Relaxed structures from a DFT study of the etch step *RuCl3 + *Cl → RuCl4(g) (the Ru is an adatom, and takes Cl from the terrace) on Ru(0001) with 6.0 Cl per nm² on its terrace

They can include metastable forms and reference structures, such as a clean host or a free molecule. Learned potentials proposed many of the starting structures, and made any amorphous part.

A slab (Cl9Ru65), relaxed in r2SCAN+rVV10 with the first 32 atoms held:
74
Lattice="10.788 0 0 -5.394 9.3427 0 0 0 22.5" pbc="T T F"
Ru 0 1.557 6
Ru 2.697 1.557 6
Ru 5.394 1.557 6
Ru 8.091 1.557 6
Ru -1.348 3.893 6
Ru 1.349 3.893 6
Ru 4.046 3.893 6
Ru 6.743 3.893 6
Ru -2.697 6.229 6
Ru 0 6.229 6
Ru 2.697 6.229 6
Ru 5.394 6.229 6
Ru -4.045 8.564 6
Ru -1.348 8.564 6
Ru 1.349 8.564 6
Ru 4.046 8.564 6
Ru 1.349 0.779 8.126
Ru 4.045 0.779 8.126
Ru 6.743 0.779 8.126
Ru 9.44 0.779 8.126
Ru 0 3.114 8.126
Ru 2.697 3.114 8.126
Ru 5.394 3.114 8.126
Ru 8.091 3.114 8.126
Ru -1.348 5.45 8.126
Ru 1.349 5.45 8.126
Ru 4.046 5.45 8.126
Ru 6.743 5.45 8.126
Ru -2.697 7.786 8.126
Ru 0 7.786 8.126
Ru 2.697 7.786 8.126
Ru 5.394 7.786 8.126
Ru 5.382 1.569 10.246
Ru 8.083 1.563 10.245
Ru 6.737 3.895 10.244
Ru 0.009 6.22 10.246
Ru 2.692 6.231 10.234
Ru -4.059 8.556 10.249
Ru -1.35 8.569 10.231
Ru 0.01 1.565 10.251
Ru 2.688 1.571 10.254
Ru -1.34 3.885 10.268
Ru 1.338 3.908 10.276
Ru 4.024 3.878 10.254
Ru -2.721 6.239 10.253
Ru 5.398 6.239 10.253
Ru 4.049 8.539 10.281
Ru 1.358 8.553 10.254
Ru 1.34 0.744 12.278
Ru 4.038 0.763 12.275
Ru 6.743 0.756 12.272
Ru 9.435 0.808 12.254
Ru 5.403 3.136 12.286
Ru 8.074 3.111 12.306
Ru 6.748 5.415 12.291
Ru -1.355 5.457 12.296
Ru 4.048 5.47 12.251
Ru -2.675 7.8 12.279
Ru -0.015 7.787 12.282
Ru -0.071 3.065 12.373
Ru 2.725 3.082 12.352
Ru 1.349 5.543 12.376
Ru 2.639 7.795 12.364
Ru 5.423 7.783 12.44
Cl -1.328 8.643 14.218
Cl -1.285 2.235 14.265
Cl 6.496 4.013 14.28
Ru 1.145 4.412 14.328
Cl 4.184 6.626 14.303
Cl -4.542 9.113 14.382
Cl 1.918 9.12 14.372
Cl -1.005 5.414 14.628
Cl 2.995 3.022 14.686
Cl 1.525 5.272 16.407

A slab (Cl9Ru65), relaxed in r2SCAN+rVV10 with the first 32 atoms held:
74
Lattice="10.788 0 0 -5.394 9.3427 0 0 0 22.5" pbc="T T F"
Ru 0 1.557 6
Ru 2.697 1.557 6
Ru 5.394 1.557 6
Ru 8.091 1.557 6
Ru -1.348 3.893 6
Ru 1.349 3.893 6
Ru 4.046 3.893 6
Ru 6.743 3.893 6
Ru -2.697 6.229 6
Ru 0 6.229 6
Ru 2.697 6.229 6
Ru 5.394 6.229 6
Ru -4.045 8.564 6
Ru -1.348 8.564 6
Ru 1.349 8.564 6
Ru 4.046 8.564 6
Ru 1.349 0.779 8.126
Ru 4.045 0.779 8.126
Ru 6.743 0.779 8.126
Ru 9.44 0.779 8.126
Ru 0 3.114 8.126
Ru 2.697 3.114 8.126
Ru 5.394 3.114 8.126
Ru 8.091 3.114 8.126
Ru -1.348 5.45 8.126
Ru 1.349 5.45 8.126
Ru 4.046 5.45 8.126
Ru 6.743 5.45 8.126
Ru -2.697 7.786 8.126
Ru 0 7.786 8.126
Ru 2.697 7.786 8.126
Ru 5.394 7.786 8.126
Ru -0.005 1.568 10.234
Ru 5.384 1.567 10.24
Ru 8.095 1.572 10.239
Ru -1.339 3.896 10.241
Ru 6.749 3.894 10.241
Ru 5.393 6.233 10.237
Ru 1.353 8.569 10.245
Ru 2.69 1.571 10.28
Ru 1.33 3.894 10.282
Ru 4.025 3.889 10.263
Ru -2.698 6.239 10.251
Ru 0.007 6.216 10.274
Ru 2.688 6.22 10.253
Ru -4.046 8.562 10.263
Ru -1.361 8.563 10.255
Ru 4.04 8.575 10.255
Ru 1.313 0.771 12.291
Ru 4.072 0.772 12.284
Ru 6.736 0.771 12.267
Ru 9.449 0.798 12.288
Ru 5.436 3.124 12.285
Ru 8.079 3.108 12.292
Ru -1.352 5.452 12.305
Ru 4.079 5.455 12.277
Ru 6.726 5.469 12.268
Ru -2.699 7.792 12.331
Ru -0.002 7.815 12.271
Ru 2.685 7.76 12.284
Ru 5.372 7.788 12.324
Ru -0.083 3.07 12.369
Ru 2.744 3.093 12.364
Ru 1.383 5.549 12.406
Cl 5.421 0.026 14.207
Cl 5.376 6.021 14.246
Cl 10.633 0.18 14.25
Cl 6.831 2.983 14.332
Ru 0.829 3.787 14.326
Cl 2.065 6.757 14.388
Cl -1.069 5.181 14.614
Cl -2.75 7.955 14.621
Cl 2.932 2.795 14.681
Cl 0.264 3.069 16.413

A slab (Cl9Ru65), relaxed in r2SCAN+rVV10 with the first 32 atoms held:
74
Lattice="10.788 0 0 -5.394 9.3427 0 0 0 22.5" pbc="T T F"
Ru 0 1.557 6
Ru 2.697 1.557 6
Ru 5.394 1.557 6
Ru 8.091 1.557 6
Ru -1.348 3.893 6
Ru 1.349 3.893 6
Ru 4.046 3.893 6
Ru 6.743 3.893 6
Ru -2.697 6.229 6
Ru 0 6.229 6
Ru 2.697 6.229 6
Ru 5.394 6.229 6
Ru -4.045 8.564 6
Ru -1.348 8.564 6
Ru 1.349 8.564 6
Ru 4.046 8.564 6
Ru 1.349 0.779 8.126
Ru 4.045 0.779 8.126
Ru 6.743 0.779 8.126
Ru 9.44 0.779 8.126
Ru 0 3.114 8.126
Ru 2.697 3.114 8.126
Ru 5.394 3.114 8.126
Ru 8.091 3.114 8.126
Ru -1.348 5.45 8.126
Ru 1.349 5.45 8.126
Ru 4.046 5.45 8.126
Ru 6.743 5.45 8.126
Ru -2.697 7.786 8.126
Ru 0 7.786 8.126
Ru 2.697 7.786 8.126
Ru 5.394 7.786 8.126
Ru 5.382 1.561 10.246
Ru 8.092 1.554 10.245
Ru 6.744 3.9 10.244
Ru -2.698 6.224 10.249
Ru 2.685 6.226 10.239
Ru 5.386 6.227 10.238
Ru -4.045 8.565 10.23
Ru -1.346 8.562 10.242
Ru 0.001 1.571 10.256
Ru 2.69 1.577 10.26
Ru -1.331 3.895 10.276
Ru 1.334 3.913 10.285
Ru 4.021 3.896 10.268
Ru 0.006 6.218 10.254
Ru 1.346 8.549 10.251
Ru 4.027 8.56 10.251
Ru 1.36 0.74 12.277
Ru 4.052 0.743 12.284
Ru 6.742 0.793 12.27
Ru 9.461 0.79 12.292
Ru 5.404 3.104 12.269
Ru 8.059 3.11 12.274
Ru -1.365 5.455 12.314
Ru 4.084 5.469 12.294
Ru 6.698 5.457 12.287
Ru -2.729 7.793 12.269
Ru -0.014 7.805 12.301
Ru 2.694 7.793 12.316
Ru 5.412 7.809 12.268
Ru -0.081 3.045 12.399
Ru 2.724 3.085 12.355
Ru 1.362 5.561 12.397
Cl 6.756 2.384 14.228
Cl -3.993 8.571 14.239
Ru 1.076 4.417 14.333
Cl 5.397 5.455 14.331
Cl -0.585 8.99 14.325
Cl -0.696 1.904 14.398
Cl -1.099 5.402 14.639
Cl 2.915 8.143 14.57
Cl 2.912 3.005 14.686
Cl 1.421 5.197 16.443

A slab (Cl9Ru65), relaxed in r2SCAN+rVV10 with the first 32 atoms held:
74
Lattice="10.788 0 0 -5.394 9.3427 0 0 0 22.5" pbc="T T F"
Ru 0 1.557 6
Ru 2.697 1.557 6
Ru 5.394 1.557 6
Ru 8.091 1.557 6
Ru -1.348 3.893 6
Ru 1.349 3.893 6
Ru 4.046 3.893 6
Ru 6.743 3.893 6
Ru -2.697 6.229 6
Ru 0 6.229 6
Ru 2.697 6.229 6
Ru 5.394 6.229 6
Ru -4.045 8.564 6
Ru -1.348 8.564 6
Ru 1.349 8.564 6
Ru 4.046 8.564 6
Ru 1.349 0.779 8.126
Ru 4.045 0.779 8.126
Ru 6.743 0.779 8.126
Ru 9.44 0.779 8.126
Ru 0 3.114 8.126
Ru 2.697 3.114 8.126
Ru 5.394 3.114 8.126
Ru 8.091 3.114 8.126
Ru -1.348 5.45 8.126
Ru 1.349 5.45 8.126
Ru 4.046 5.45 8.126
Ru 6.743 5.45 8.126
Ru -2.697 7.786 8.126
Ru 0 7.786 8.126
Ru 2.697 7.786 8.126
Ru 5.394 7.786 8.126
Ru 0.009 1.567 10.247
Ru 8.08 1.564 10.248
Ru -1.345 3.892 10.244
Ru -2.701 6.223 10.232
Ru 5.38 6.221 10.247
Ru -4.051 8.573 10.24
Ru -1.353 8.578 10.242
Ru 1.347 8.555 10.243
Ru 2.695 1.57 10.253
Ru 5.381 1.568 10.26
Ru 1.359 3.9 10.268
Ru 4.044 3.899 10.266
Ru 6.726 3.886 10.262
Ru 0.003 6.223 10.257
Ru 2.699 6.219 10.261
Ru 4.042 8.55 10.254
Ru 1.333 0.739 12.285
Ru 4.05 0.744 12.294
Ru 6.756 0.769 12.273
Ru 9.424 0.772 12.26
Ru -0.041 3.13 12.29
Ru 2.665 3.08 12.35
Ru 5.425 3.112 12.34
Ru 8.129 3.125 12.29
Ru -1.381 5.465 12.275
Ru 1.33 5.477 12.328
Ru 6.76 5.463 12.284
Ru -2.704 7.76 12.263
Ru -0.036 7.822 12.282
Ru 2.7 7.802 12.295
Ru 5.405 7.801 12.298
Ru 4.038 5.483 12.368
Cl -2.715 6.156 14.239
Cl 2.628 9.271 14.235
Cl -1.309 2.992 14.34
Cl -4.744 9.016 14.328
Cl -0.725 8.972 14.343
Ru 3.638 4.729 14.563
Cl 2.472 2.697 14.661
Cl 5.627 3.431 14.695
Cl 1.513 5.809 14.681
Cl 4.524 6.297 15.9

A slab (Cl9Ru65), relaxed in r2SCAN+rVV10 with the first 32 atoms held:
74
Lattice="10.788 0 0 -5.394 9.3427 0 0 0 22.5" pbc="T T F"
Ru 0 1.557 6
Ru 2.697 1.557 6
Ru 5.394 1.557 6
Ru 8.091 1.557 6
Ru -1.348 3.893 6
Ru 1.349 3.893 6
Ru 4.046 3.893 6
Ru 6.743 3.893 6
Ru -2.697 6.229 6
Ru 0 6.229 6
Ru 2.697 6.229 6
Ru 5.394 6.229 6
Ru -4.045 8.564 6
Ru -1.348 8.564 6
Ru 1.349 8.564 6
Ru 4.046 8.564 6
Ru 1.349 0.779 8.126
Ru 4.045 0.779 8.126
Ru 6.743 0.779 8.126
Ru 9.44 0.779 8.126
Ru 0 3.114 8.126
Ru 2.697 3.114 8.126
Ru 5.394 3.114 8.126
Ru 8.091 3.114 8.126
Ru -1.348 5.45 8.126
Ru 1.349 5.45 8.126
Ru 4.046 5.45 8.126
Ru 6.743 5.45 8.126
Ru -2.697 7.786 8.126
Ru 0 7.786 8.126
Ru 2.697 7.786 8.126
Ru 5.394 7.786 8.126
Ru 0.004 1.569 10.246
Ru 2.692 1.575 10.247
Ru 8.075 1.568 10.243
Ru -1.346 3.893 10.242
Ru -2.704 6.223 10.227
Ru 5.378 6.224 10.244
Ru -4.051 8.574 10.239
Ru -1.352 8.576 10.236
Ru 1.344 8.559 10.241
Ru 4.037 8.557 10.243
Ru 5.376 1.578 10.264
Ru 1.363 3.898 10.285
Ru 4.033 3.899 10.28
Ru 6.716 3.89 10.265
Ru 0.008 6.225 10.263
Ru 2.697 6.212 10.282
Ru 1.334 0.742 12.268
Ru 4.044 0.74 12.289
Ru 6.751 0.769 12.268
Ru 9.414 0.779 12.258
Ru -0.051 3.125 12.29
Ru 8.119 3.123 12.282
Ru -1.389 5.469 12.271
Ru 6.768 5.467 12.275
Ru -2.7 7.76 12.257
Ru -0.039 7.826 12.282
Ru 2.673 7.819 12.281
Ru 5.419 7.818 12.266
Ru 2.655 3.099 12.407
Ru 5.404 3.11 12.353
Ru 1.321 5.469 12.352
Ru 4.041 5.499 12.398
Cl 2.537 9.246 14.248
Cl -1.356 2.909 14.325
Cl -2.71 6.08 14.253
Cl -0.808 8.9 14.335
Cl -4.774 9.023 14.327
Ru 3.391 4.299 14.564
Cl 2.233 2.333 14.681
Cl 5.447 3.137 14.747
Cl 1.34 5.496 14.744
Cl 4.515 6.289 14.668

A slab (Cl9Ru65), relaxed in r2SCAN+rVV10 with the first 32 atoms held:
74
Lattice="10.788 0 0 -5.394 9.3427 0 0 0 22.5" pbc="T T F"
Ru 0 1.557 6
Ru 2.697 1.557 6
Ru 5.394 1.557 6
Ru 8.091 1.557 6
Ru -1.348 3.893 6
Ru 1.349 3.893 6
Ru 4.046 3.893 6
Ru 6.743 3.893 6
Ru -2.697 6.229 6
Ru 0 6.229 6
Ru 2.697 6.229 6
Ru 5.394 6.229 6
Ru -4.045 8.564 6
Ru -1.348 8.564 6
Ru 1.349 8.564 6
Ru 4.046 8.564 6
Ru 1.349 0.779 8.126
Ru 4.045 0.779 8.126
Ru 6.743 0.779 8.126
Ru 9.44 0.779 8.126
Ru 0 3.114 8.126
Ru 2.697 3.114 8.126
Ru 5.394 3.114 8.126
Ru 8.091 3.114 8.126
Ru -1.348 5.45 8.126
Ru 1.349 5.45 8.126
Ru 4.046 5.45 8.126
Ru 6.743 5.45 8.126
Ru -2.697 7.786 8.126
Ru 0 7.786 8.126
Ru 2.697 7.786 8.126
Ru 5.394 7.786 8.126
Ru 0.007 1.565 10.248
Ru 8.078 1.568 10.247
Ru -1.356 3.893 10.243
Ru 0 6.223 10.232
Ru 2.706 6.221 10.245
Ru -4.049 8.556 10.243
Ru -1.348 8.578 10.242
Ru 1.349 8.574 10.24
Ru 2.706 1.568 10.259
Ru 5.391 1.571 10.252
Ru 1.361 3.886 10.262
Ru 4.041 3.898 10.265
Ru 6.727 3.901 10.269
Ru -2.705 6.224 10.258
Ru 5.388 6.22 10.261
Ru 4.046 8.55 10.253
Ru 4.036 0.742 12.295
Ru 6.752 0.741 12.285
Ru 1.329 0.769 12.274
Ru 9.449 0.773 12.26
Ru -0.045 3.125 12.29
Ru 2.662 3.112 12.34
Ru 8.127 3.129 12.289
Ru -1.322 5.466 12.276
Ru 1.326 5.464 12.283
Ru 6.756 5.478 12.33
Ru -2.665 7.823 12.285
Ru 0.003 7.759 12.263
Ru 2.681 7.801 12.298
Ru 5.388 7.805 12.293
Ru 5.421 3.082 12.351
Ru 4.047 5.483 12.368
Cl 0.016 6.156 14.238
Cl -5.322 9.27 14.236
Cl -1.391 2.99 14.339
Cl -1.966 8.968 14.344
Cl 2.049 9.016 14.327
Ru 4.457 4.729 14.556
Cl 5.615 2.691 14.661
Cl 2.466 3.435 14.694
Cl 6.584 5.802 14.685
Cl 3.577 6.296 15.902
